Relaxed structures: amorphous Sb40Se50Te10

A learned potential made each cell by melting and quenching, and DFT then relaxed it at 0 K.

A cell of the glass, with its volume free (Sb40Se50Te10), relaxed in r2SCAN+rVV10:
100
Lattice="14.5877 0 0 0 14.5877 0 0 0 14.5877" pbc="T T T"
Se 12.966 1.919 0.104
Se 2.92 9.742 0.175
Sb 2.498 12.308 0.222
Te 9.367 7.302 0.288
Se 5.683 5.31 0.518
Se 10.878 13.552 0.46
Se 14.48 12.487 0.55
Te 1.597 4.366 0.659
Se 6.454 1.101 1.071
Se 5.794 11.817 1.151
Se 2.018 0.792 2.105
Se 9.118 10.653 2.188
Sb 7.385 3.147 2.322
Sb 4.508 9.873 2.31
Se 12.167 8.703 2.448
Sb 14.231 14.383 2.41
Se 10.875 4.952 2.526
Sb 0.053 9.643 2.609
Sb 11.007 2.351 2.728
Se 1.333 7.386 2.801
Sb 4.643 5.57 2.887
Sb 7.49 12.582 3.089
Se 2.709 11.458 3.262
Sb 13.824 4.854 3.361
Se 5.152 3.183 3.762
Sb 9.341 6.821 3.755
Sb 11.178 10.839 3.801
Se 6.646 6.959 3.891
Se 8.866 1.748 4.127
Se 13.117 2.496 4.38
Se 1.602 4.466 4.714
Se 6.408 10.896 4.725
Sb 2.337 0.989 4.801
Se 4.605 14.307 4.931
Te 0.389 13.542 5.072
Se 9.584 12.917 5.242
Se 14.405 9.753 5.277
Se 13.075 6.312 5.401
Sb 1.046 7.183 5.432
Se 10.213 9.287 5.67
Se 3.769 8.712 5.828
Sb 2.252 10.818 5.857
Se 9.301 5.594 6.081
Sb 6.625 1.719 6.448
Sb 8.381 11.117 6.586
Sb 4.284 4.986 6.919
Sb 10.618 2.754 7.011
Sb 14.558 3.887 6.987
Sb 7.621 7.368 6.999
Se 11.765 0.348 7.103
Sb 4.611 12.619 7.05
Sb 12.185 11.937 7.451
Se 4.414 2.527 7.704
Se 0.957 1.598 7.8
Te 7.038 13.879 7.878
Sb 11.573 7.433 8.25
Te 1.898 5.556 8.542
Se 1.519 9.779 8.497
Te 8.35 2.609 8.621
Se 6.11 5.913 8.561
Sb 3.692 8.454 8.776
Se 14.23 12.789 8.804
Se 12.677 9.742 8.92
Se 3.227 13.766 8.926
Sb 13.404 0.708 9.074
Te 12.224 3.867 9.067
Se 9.165 7.933 9.123
Te 9.981 12.384 9.192
Se 5.378 10.481 9.291
Sb 5.165 0.304 10.3
Sb 2.579 3.001 10.444
Se 13.166 6.881 10.436
Sb 10.616 10.165 10.785
Se 9.679 5.166 11.114
Te 10.454 0.802 11.247
Sb 0.818 9.551 11.168
Se 3.025 8.275 11.518
Se 0.172 3.186 11.615
Se 6.849 7.643 11.846
Sb 4.717 10.795 11.797
Se 3.842 4.796 11.878
Te 2.084 12.11 11.88
Se 6.106 13.094 11.906
Se 3.229 0.942 12.092
Se 6.644 2.656 12.092
Sb 11.274 3.419 12.182
Se 12.431 11.459 12.183
Sb 12.182 7.719 12.759
Se 8.763 11.03 12.91
Sb 0.581 5.827 12.979
Sb 7.972 5.476 13.061
Sb 12.432 14.339 13.095
Sb 8.139 1.048 13.558
Sb 4.602 3.076 13.737
Se 14.537 8.48 13.761
Sb 0.865 1.997 13.899
Se 12.742 5.532 14.014
Sb 7.3 9.01 13.965
Se 9.53 3.116 14.442
Sb 10.932 11.003 14.43

A cell of the glass, with its volume free (Sb40Se50Te10), relaxed in r2SCAN+rVV10:
100
Lattice="14.715 0 0 0 14.715 0 0 0 14.715" pbc="T T T"
Sb 5.546 9.497 0.049
Sb 13.194 6.871 0.265
Se 12.704 9.407 0.255
Se 5.508 6.968 0.486
Se 0.775 12.331 0.782
Sb 11.08 3.606 1.001
Se 10.749 6.195 0.999
Se 4.292 0.715 1.059
Se 12.012 14.176 1.063
Se 2.029 8.642 1.245
Se 1.787 3.735 1.431
Sb 8.08 12.6 1.353
Sb 4.337 3.303 1.586
Se 8.224 9.904 1.566
Sb 2.905 11.093 1.578
Sb 14.332 0.265 2.031
Se 8.382 0.94 2.492
Sb 12.518 11.736 2.848
Se 13.779 6.753 2.877
Se 6.091 12.621 3.039
Se 7.435 5.684 3.138
Sb 0.281 9.063 3.1
Sb 10.79 0.346 3.418
Se 13.551 2.505 3.384
Se 5.213 8.789 3.592
Se 2.407 0.789 3.684
Sb 1.303 3.178 3.935
Te 9.921 12.38 3.917
Sb 10.967 8.174 3.953
Se 2.24 11.503 4.047
Se 13.764 13.569 4.229
Sb 8.327 3.758 4.607
Sb 7.212 14.426 4.639
Se 6.059 2.255 4.755
Se 1.871 7.791 4.886
Se 3.947 5.138 5.054
Sb 6.028 6.778 5.114
Se 12.543 9.958 5.074
Se 11.46 6.039 5.363
Sb 3.669 9.765 5.461
Se 8.91 8.643 5.639
Sb 2.248 14.422 6.052
Se 4.726 13.536 6.178
Te 9.874 0.783 6.419
Sb 12.352 3.041 6.519
Se 14.511 4.559 6.763
Sb 4.938 3.49 6.946
Se 7.854 4.834 6.925
Sb 0.322 8.157 7.027
Sb 11.838 13.598 7.018
Sb 9.949 6.437 7.433
Sb 9.788 10.433 7.406
Te 2.621 1.961 7.658
Se 1.485 10.356 7.807
Sb 6.259 10.443 7.886
Te 13.554 0.904 8.01
Se 4.838 7.971 8.034
Te 12.058 9.085 8.431
Se 7.498 12.927 8.405
Te 7.033 1.749 8.589
Se 11.228 4.233 8.593
Se 1.714 6.594 8.552
Sb 5.257 14.133 8.739
Sb 13.865 5.566 9.057
Se 8.27 9.371 9.217
Sb 3.045 9.074 9.548
Se 11.104 12.812 9.465
Se 4.675 11.251 9.736
Sb 10.282 0.461 10.129
Te 3.974 4.443 10.139
Se 7.91 5.251 10.454
Te 0.064 3.323 10.585
Sb 6.396 3.169 10.92
Se 14.328 8.641 11.293
Sb 11.848 9.242 11.271
Sb 14.303 13.69 11.286
Se 1.82 12.066 11.541
Se 4.242 0.504 11.786
Te 11.48 6.418 11.8
Sb 7.583 12.223 11.818
Se 8.46 0.013 11.924
Sb 12.276 3.186 11.969
Se 11.994 0.564 12.143
Sb 2.609 3.54 12.513
Se 7.077 9.309 12.624
Sb 8.875 5.851 12.823
Sb 4.424 6.848 12.8
Se 13.022 12.027 12.81
Se 3.611 9.331 12.901
Se 1.995 5.996 13.145
Se 0.558 0.53 13.163
Se 9.75 11.823 13.236
Sb 0.205 10.325 13.373
Sb 2.632 13.69 13.435
Te 9.246 3.145 13.624
Sb 5.917 0.853 13.729
Se 5 3.81 13.835
Sb 9.341 9.375 13.974
Se 6.079 12.813 13.997
Se 13.311 3.382 14.357

A cell of the glass, with its volume free (Sb40Se50Te10), relaxed in r2SCAN+rVV10:
100
Lattice="14.6181 0 0 0 14.6181 0 0 0 14.6181" pbc="T T T"
Sb 6.339 3.54 0.044
Se 4.134 4.944 0.018
Te 6.638 11.32 0.14
Sb 5.326 13.853 0.32
Se 2.686 12.874 0.39
Se 1.024 9.65 0.59
Se 10.491 12.675 0.938
Se 10.755 1.924 1.127
Se 13.207 6.811 1.092
Sb 1.157 7.075 1.136
Sb 1.703 1.28 1.389
Sb 10.081 5.294 1.484
Se 6.832 7.539 1.464
Se 13.806 14.207 1.635
Se 0.396 3.596 1.713
Se 10.227 7.955 1.916
Se 4.273 2.106 1.973
Sb 9.141 0.256 2.299
Se 4.193 10.225 2.541
Te 7.348 4.99 2.589
Sb 4.626 7.677 2.939
Sb 12.621 1.602 3.004
Sb 1.033 10.176 3.186
Se 8.072 10.437 3.237
Se 12.971 10.436 3.219
Te 5.794 13.696 3.397
Sb 12.406 7.909 3.511
Te 11.496 4.647 3.823
Se 1.156 7.648 3.757
Se 7.859 2.558 3.856
Sb 8.279 7.887 4.036
Se 11.042 0.098 4.391
Se 3.411 4.744 4.379
Sb 4.089 2.202 4.547
Sb 5.719 11.116 4.581
Sb 1.191 13.349 4.589
Te 1.273 1.577 4.72
Sb 9.866 11.379 5.067
Se 5.778 7.938 5.244
Sb 9.847 3.062 5.586
Se 3.442 12.888 5.809
Sb 7.77 14.469 5.817
Sb 14.607 4.756 5.994
Te 10.28 8.811 6.076
Se 2.005 9.638 6.521
Se 13.656 7.158 6.662
Se 7.896 11.973 6.651
Sb 3.83 5.662 6.778
Sb 13.357 10.935 6.845
Se 14.495 13.331 6.811
Se 9.013 5.22 6.874
Se 12.729 3.279 7.127
Se 5.591 3.829 7.218
Se 5.728 0.226 7.371
Se 9.285 0.888 7.871
Se 1.707 4.47 7.909
Se 11.285 12.116 7.874
Sb 2.552 11.765 7.999
Sb 11.313 5.357 8.255
Sb 0.848 8.069 8.305
Se 5.067 11.121 8.342
Se 6.842 7.699 8.78
Sb 12.118 14.429 9.101
Se 14.058 10.061 9.196
Sb 0.825 1.562 9.401
Sb 6.736 4.601 9.441
Sb 7.393 14.544 9.352
Se 3.3 1.034 9.55
Sb 4.615 8.901 9.592
Se 10.728 7.979 9.794
Se 8.526 10.83 10.122
Se 10.331 3.955 10.254
Se 14.366 13.933 10.344
Te 13.921 5.584 10.431
Te 4.161 4.955 10.598
Se 6.959 2.118 10.721
Sb 12.733 3.021 10.819
Sb 11.052 10.996 10.767
Sb 8.303 8.395 10.934
Se 10.56 13.691 11.073
Se 2.098 10.854 11.582
Se 5.702 9.834 11.75
Sb 4.447 1.909 11.847
Sb 11.833 6.82 11.92
Se 4.928 13.841 12.161
Se 13.697 8.561 12.366
Sb 2.301 13.294 12.483
Se 2.615 7.511 12.731
Sb 5.155 6.46 12.818
Te 1.418 1.767 13.042
Se 7.65 4.915 13
Se 10.205 9.9 13.123
Se 13.489 12.043 13.127
Se 12.522 3.412 13.394
Sb 3.588 9.799 13.406
Sb 8.774 12.56 13.477
Sb 0.333 4.268 13.82
Te 7.964 0.66 14.092
Sb 12.253 14.117 14.146
Sb 12.616 9.883 14.359

A cell of the glass, with its volume free (Sb40Se50Te10), relaxed in r2SCAN+rVV10:
100
Lattice="14.7031 0 0 0 14.7031 0 0 0 14.7031" pbc="T T T"
Sb 7.464 4.349 0.061
Se 1.974 8.535 0.135
Te 9.773 1.935 0.213
Se 5.987 6.714 0.305
Sb 13.52 2.195 0.53
Sb 11.908 7.437 0.565
Sb 13.519 12.374 0.586
Se 5.581 2.609 0.663
Sb 7.68 0.048 0.764
Se 4.013 14.071 0.918
Se 9.581 12.977 1.328
Te 1.438 2.688 1.447
Sb 1.038 6.464 1.404
Se 9.044 8.958 1.618
Se 1.131 11.657 1.657
Se 13.135 14.615 1.836
Sb 7.786 11.225 1.955
Se 12.251 11.081 2.517
Se 12.586 3.358 2.688
Sb 1.892 14.007 2.688
Se 14.37 8.194 2.848
Sb 6.364 7.109 2.866
Se 4.909 9.312 2.936
Sb 10.177 2.2 3.021
Te 4.059 5.408 3.04
Te 8.837 4.721 3.115
Se 7.499 0.535 3.329
Sb 6 2.772 3.305
Se 3.661 1.561 4.11
Sb 11.798 13.048 4.138
Se 3.264 12.627 4.427
Se 0.822 4.868 4.49
Sb 13.044 6.537 4.462
Se 14.396 13.497 4.687
Se 10.554 7.741 4.757
Sb 3.358 9.448 5.022
Sb 14.317 2.661 5.3
Se 8.701 12.352 5.406
Sb 4.976 14.426 5.43
Sb 14.459 10.996 5.5
Sb 3.207 4.964 5.697
Sb 7.644 9.967 5.714
Sb 9.508 5.605 5.89
Se 12.05 3.644 6.116
Se 6.163 2.629 6.221
Se 11.98 11.336 6.181
Te 6.827 6.522 6.3
Se 3.401 7.365 6.65
Se 13.89 7.635 6.671
Te 5.155 10.759 6.822
Se 9.613 0.834 6.909
Sb 11.549 8.635 7.48
Sb 1.066 14.411 7.462
Sb 8.032 13.599 7.596
Te 1.025 2.75 7.807
Sb 8.168 2.806 7.812
Se 0.863 11.454 7.827
Se 3.961 14.345 7.899
Se 13.002 14.432 7.904
Se 8.524 9.642 8.163
Sb 12.889 4.967 8.391
Sb 4.526 2.183 8.631
Se 10.645 6.34 8.56
Sb 6.502 8.036 8.743
Se 9.782 12.564 9.341
Se 4.665 5.215 9.518
Se 6.875 1.456 9.634
Se 12.935 9.467 9.657
Sb 13.786 12.45 9.706
Se 11.533 3.216 9.88
Sb 13.737 1.35 10.013
Se 1.128 14.17 10.099
Sb 3.252 10.836 10.352
Sb 10.04 0.127 10.593
Se 7.953 6.99 10.592
Sb 2.259 4.337 10.78
Se 3.303 1.982 11.024
Se 13.553 6.293 10.981
Sb 11.558 8.196 11.469
Te 4.498 13.023 11.583
Sb 5.796 5.901 11.746
Se 12.353 14.413 11.742
Se 4.292 8.905 11.843
Te 0.842 10.795 11.845
Sb 7.778 11.665 11.764
Sb 12.587 4.268 12.22
Se 0.096 2.922 12.256
Se 7.093 3.706 12.268
Sb 1.994 7.694 12.412
Se 8.382 14.097 12.468
Se 9.91 10.45 12.738
Se 2.977 5.285 13.111
Se 12.954 9.085 13.535
Se 1.024 14.222 13.492
Se 10.054 6.437 13.696
Sb 8.284 8.547 13.832
Sb 2.713 12.249 13.87
Sb 2.903 1.289 14.145
Te 6.275 11.153 14.244
Se 13.683 5.556 14.681

A cell of the glass, with its volume free (Sb40Se50Te10), relaxed in r2SCAN+rVV10:
100
Lattice="14.7105 0 0 0 14.7105 0 0 0 14.7105" pbc="T T T"
Sb 1.239 2.392 0.107
Sb 5.693 12.305 0.059
Se 10.814 1.032 0.285
Se 7.908 3.103 0.307
Se 4.186 1.645 0.626
Sb 5.329 3.922 0.565
Se 2.194 4.778 0.914
Se 10.208 11.881 0.863
Se 2.033 8.265 1.039
Se 12.598 8.539 1.044
Se 7.043 10.309 1.023
Se 7.117 14.107 1.408
Sb 11.984 3.541 1.505
Sb 11.946 13.649 1.611
Se 14.306 11.604 1.67
Se 2.606 13.407 1.828
Te 13.521 5.826 2.594
Sb 8.263 12.024 2.654
Se 13.71 1.864 2.785
Sb 3.537 11.037 2.873
Sb 6.731 7.655 3.018
Sb 14.313 9.389 2.964
Sb 4.608 0.083 3.167
Se 10.345 3.381 3.79
Sb 0.745 13.385 3.779
Sb 0.831 4.353 3.954
Se 8.672 9.027 4.036
Sb 10.064 6.709 4.073
Te 10.708 14.044 4.111
Te 4.288 4.374 4.201
Se 7.72 5.515 4.172
Se 5.3 12.295 4.197
Se 1.495 6.875 4.633
Se 4.816 8.574 4.621
Se 6.8 1.806 4.741
Sb 12.065 1.825 4.847
Se 1.696 11.116 4.758
Te 2.457 0.604 5.099
Te 12.44 9.931 5.126
Sb 3.703 6.585 6.002
Sb 13.416 6.734 5.954
Se 13.941 4.118 6.147
Se 7.757 12.884 6.224
Sb 8.49 0.694 6.436
Sb 4.951 2.684 6.37
Se 10.746 6.718 6.566
Se 14.528 13.715 7.086
Sb 5.131 10.378 7.232
Sb 9.921 11.855 7.326
Sb 14.223 10.108 7.38
Sb 8.232 5.593 7.47
Se 2.92 9.044 7.527
Se 6.975 8.561 7.698
Sb 2.256 13.048 7.81
Sb 0.975 2.411 7.911
Se 9.544 3.392 7.985
Se 5.778 4.515 8.052
Te 11.036 14.395 8.218
Te 14.228 7.498 8.507
Se 6.985 0.673 8.589
Te 3.162 0.744 9.106
Se 2.076 4.463 9.081
Se 12.398 10.768 9.102
Sb 13.44 13.112 9.542
Se 8.841 11.384 9.64
Te 13.621 2.077 9.791
Sb 7.651 2.89 9.811
Se 5.021 10.892 9.836
Se 8.654 6.371 9.995
Se 1.291 11.931 9.988
Sb 7.09 8.483 10.3
Sb 3.028 9.307 10.328
Se 4.759 7.123 10.515
Sb 9.413 13.776 10.585
Sb 5.27 13.793 11.139
Sb 0.529 4.166 11.188
Sb 1.402 14.691 11.463
Se 9.706 2.171 11.553
Se 5.937 1.487 12.016
Se 11.476 13.14 12.03
Se 1.823 6.528 12.235
Se 2.286 2.495 12.336
Se 10.722 9.192 12.629
Se 14.647 9.618 12.618
Se 7.019 12.38 12.568
Se 5.23 4.443 12.713
Se 3.297 13.561 12.849
Sb 12.388 0.921 12.858
Sb 8.282 4.937 12.923
Se 3.986 9.896 12.914
Sb 4.268 6.96 13.156
Sb 8.154 0.97 13.364
Se 7.384 7.256 13.707
Se 13.713 3.525 13.896
Se 10.686 5.571 13.986
Sb 12.55 10.512 14.03
Te 14.525 14.137 13.968
Sb 1.771 10.432 14.243
Sb 0.427 6.485 14.618
Sb 9.817 7.94 14.688

A cell of the glass, with its volume free (Sb40Se50Te10), relaxed in r2SCAN+rVV10:
100
Lattice="14.6536 0 0 0 14.6536 0 0 0 14.6536" pbc="T T T"
Te 5.864 13.51 0.002
Sb 4.855 10.786 0.192
Se 5.707 3.629 0.435
Se 11.86 14.289 0.474
Se 11.752 3.386 0.614
Se 8.456 6.648 0.642
Se 4.831 7.609 0.55
Sb 9.559 10.007 0.613
Se 0.527 14.135 0.633
Sb 0.233 8.633 0.964
Sb 4.478 1.526 1.228
Sb 9.359 13.725 1.166
Te 12.524 7.053 1.342
Sb 3.345 5.162 1.481
Sb 9.369 3.176 1.611
Se 2.627 11.055 1.746
Sb 13.2 12.27 1.839
Sb 2.693 13.652 1.898
Sb 14.444 4.903 1.986
Se 7.418 10.248 2.099
Se 2.088 2.839 2.186
Sb 12.565 1.396 2.358
Sb 6.746 7.621 2.383
Se 10.751 11.283 2.595
Se 1.493 6.538 2.997
Se 14.37 9.859 3.223
Se 5.909 1.394 3.438
Se 10.196 1.461 3.452
Se 4.929 5.327 3.594
Se 4.095 8.77 3.741
Sb 12.117 8.493 3.851
Te 10.222 5.67 4.086
Se 13.215 13.793 4.201
Se 2.073 14.306 4.342
Se 5.511 12.443 4.388
Se 13.724 3.502 4.73
Sb 3.518 10.901 5.134
Sb 4.513 0.069 5.214
Sb 7.165 4.1 5.198
Sb 8.701 8.133 5.225
Se 13.657 7.217 5.477
Sb 11.055 13.018 5.496
Sb 4.215 7.076 5.702
Sb 12.174 5.169 6.09
Sb 0.066 11.32 6.197
Sb 1.261 3.559 6.267
Se 6.829 6.556 6.327
Se 12.129 10.776 6.392
Te 8.158 10.885 6.433
Se 5.196 3.427 6.773
Te 7.641 0.028 7.041
Se 8.888 3.596 7.155
Se 10.291 7.745 7.27
Se 11.713 0.022 7.398
Te 4.455 9.563 7.419
Se 1.112 5.788 7.54
Se 0.437 13.447 7.672
Se 0.827 9.493 7.885
Sb 5.881 12.742 8.15
Se 0.107 2.38 8.272
Sb 6.97 2.457 8.526
Sb 9.284 9.748 8.711
Sb 13.223 8.599 8.909
Se 3.877 14.39 9.01
Se 7.274 8.175 9.327
Sb 10.031 13.96 9.296
Sb 4.64 5.852 9.435
Sb 2.119 12.456 9.353
Se 12.322 5.132 9.502
Sb 8.933 6.135 9.746
Se 3.327 3.666 9.847
Sb 0.261 4.499 9.797
Se 9.726 1.772 10.038
Se 12.616 10.847 10.129
Sb 13.693 0.218 10.321
Se 6.742 4.792 10.603
Te 7.038 12.543 10.765
Se 14.49 7.731 11.028
Sb 5.119 9.607 11.086
Se 10.205 7.743 11.441
Se 0.935 13.464 11.487
Se 11.671 13.701 11.502
Se 3.937 7.257 11.596
Sb 0.006 10.364 11.631
Se 6.03 1.551 11.663
Se 13.762 2.387 11.846
Sb 11.96 5.886 11.969
Sb 4.8 13.918 11.969
Se 9.789 4.38 12.279
Sb 10.839 1.896 12.445
Sb 4.333 3.403 12.387
Se 3.362 10.834 12.656
Se 7.035 9.487 12.903
Se 2.71 1.469 13.087
Sb 6.628 6.931 13.388
Se 9.319 12.124 13.769
Te 0.876 5.272 13.889
Te 13.068 10.301 13.981
Te 8.431 1.309 14.246
Sb 0.651 2.394 14.395
